Relaxed structures: P-3m1 ThCu2P2(0001) on P63/mmc YSF(0001)

2 cells of ThCu2P2(0001) on 2 of YSF(0001), with [11-20] along [1-210]; the film is strained by +0.7% and +0.7% in the plane and −0.3% along its normal. The learned potential PET-MAD placed the film on the substrate, for up to three pairs of terminations. DFT then relaxed up to 6 Å on each side of the interface, with the rest of the substrate held and the rest of the film rigid, and the same atoms of each slab alone.

The interface (16 Cu, 12 F, 16 P, 12 S, 8 Th and 12 Y atoms), relaxed in r2SCAN+rVV10:
76
Lattice="2.0133 3.4872 0 -6.04 3.4872 0 0 0 64" pbc="T T F"
F -4.237 2.468 6.722
F -0.243 0.143 6.794
Y -4.265 4.778 7.097
S -4.038 4.656 9.607
S 0.027 4.632 9.666
Y -1.958 3.451 11.04
Y 1.96 3.517 11.123
S -4.027 2.325 12.525
S 0 2.325 12.525
F 0 0 15.26
F -2.013 1.162 15.26
Y -4.027 2.325 15.26
Y 0 2.325 15.26
F -2.013 3.487 15.26
F -4.027 4.65 15.26
S -4.027 2.325 17.995
S 0 2.325 17.995
Y 0 0 19.437
Y -2.013 3.487 19.437
S -2.013 1.162 20.879
S -4.027 4.65 20.879
F 0 0 23.614
Y -2.013 1.162 23.614
F -4.027 2.325 23.614
F 0 2.325 23.614
F -2.013 3.487 23.614
Y -4.027 4.65 23.614
S -3.958 4.609 26.327
S -0.075 4.691 26.38
Y 1.994 3.497 27.671
Y -1.998 3.476 27.911
S 0.085 2.274 29.216
S -2.134 5.88 29.296
Y -4.196 4.747 31.169
F -5.864 3.386 31.601
F -2.473 3.748 31.671
Cu -2.034 3.491 33.725
Cu 1.993 3.492 33.846
P -0.014 2.327 34.085
P -2.036 5.818 34.202
Th -4.048 4.656 35.928
Th -0.028 4.66 35.886
P -2.033 3.493 37.635
P 1.981 3.5 37.646
Cu -0.028 2.334 38.236
Cu -2.031 5.818 38.248
Cu -2.093 3.521 40.007
Cu 1.933 3.521 40.007
P -0.08 2.359 40.624
P -2.093 5.846 40.624
Th -4.106 4.684 42.355
Th -0.08 4.684 42.355
P -2.093 3.521 44.086
P 1.933 3.521 44.086
Cu -0.08 2.359 44.703
Cu -2.093 5.846 44.703
Cu -2.093 3.521 46.461
Cu 1.933 3.521 46.461
P -0.08 2.359 47.078
P -2.093 5.846 47.078
Th -4.106 4.684 48.81
Th -0.08 4.684 48.81
P -2.093 3.521 50.541
P 1.933 3.521 50.541
Cu -0.08 2.359 51.158
Cu -2.093 5.846 51.158
Cu -2.093 3.521 52.916
Cu 1.933 3.521 52.916
P -0.082 2.359 53.556
P -2.095 5.846 53.556
Th -4.111 4.683 55.271
Th -0.084 4.683 55.271
P -2.098 3.521 57.04
P 1.929 3.521 57.04
Cu -0.084 2.358 57.253
Cu -2.097 5.845 57.253

The strained slab of P-3m1 ThCu2P2(0001) alone (16 Cu, 16 P and 8 Th atoms), relaxed in r2SCAN+rVV10:
40
Lattice="2.0133 3.4872 0 -6.04 3.4872 0 0 0 38.4" pbc="T T F"
Cu -0.043 0.025 7.487
Cu -2.056 3.512 7.487
P -4.067 2.349 7.749
P -0.04 2.349 7.749
Th -2.058 1.189 9.527
Th -4.071 4.676 9.527
P -0.037 0.022 11.262
P -2.051 3.51 11.262
Cu -4.051 2.34 11.861
Cu -0.025 2.34 11.861
Cu -0.305 0.179 13.613
Cu -2.319 3.666 13.613
P -4.332 2.504 14.229
P -0.305 2.504 14.229
Th -2.319 1.342 15.961
Th -4.332 4.829 15.961
P -0.305 0.179 17.692
P -2.319 3.666 17.692
Cu -4.332 2.504 18.309
Cu -0.305 2.504 18.309
Cu -0.305 0.179 20.067
Cu -2.319 3.666 20.067
P -4.332 2.504 20.684
P -0.305 2.504 20.684
Th -2.319 1.342 22.415
Th -4.332 4.829 22.415
P -0.305 0.179 24.146
P -2.319 3.666 24.146
Cu -4.332 2.504 24.763
Cu -0.305 2.504 24.763
Cu -0.305 0.179 26.522
Cu -2.319 3.666 26.522
P -4.334 2.504 27.161
P -0.307 2.504 27.161
Th -2.323 1.341 28.877
Th -4.336 4.828 28.877
P -0.309 0.179 30.646
P -2.323 3.666 30.646
Cu -0.309 2.503 30.859
Cu -2.322 5.99 30.859
